Relaxed structures: Cu3Al with Au on 9 of 18 Cu sites and Pb on 3 of 6 Al sites

The cell and atoms relaxed within their starting symmetry. The learned potential PET-MAD chose the sites of any additives.

The crystal (Al3Au9Cu9Pb3), relaxed in r2SCAN:
24
Lattice="6.7264 -0.0117 0.1869 3.0911 6.3617 0.0289 0.7388 1.2547 9.213" pbc="T T T"
Cu 7.05 6.063 0.305
Cu 8.689 4.159 0.985
Pb 4.323 5.709 1.082
Au 6.36 3.806 2.013
Pb 3.709 2.38 2.143
Cu 0.955 1.66 2.462
Au 8.536 6.461 2.542
Au 5.88 6.218 3.563
Cu 4.53 4.078 4.237
Pb 8.315 4.136 4.291
Au 6.157 1.96 4.747
Au 3.297 1.954 5.379
Al 4.244 6.602 5.419
Cu 8.11 6.337 6.047
Au 6.04 4.671 6.27
Cu 3.233 4.429 6.461
Cu 7.815 2.654 6.893
Al 5.021 2.404 7.292
Cu 6.032 6.965 7.635
Au 9.898 6.752 7.943
Al 7.78 5.034 8.27
Cu 4.827 4.805 8.564
Au 2.867 3.028 8.738
Au 6.655 2.958 9.321
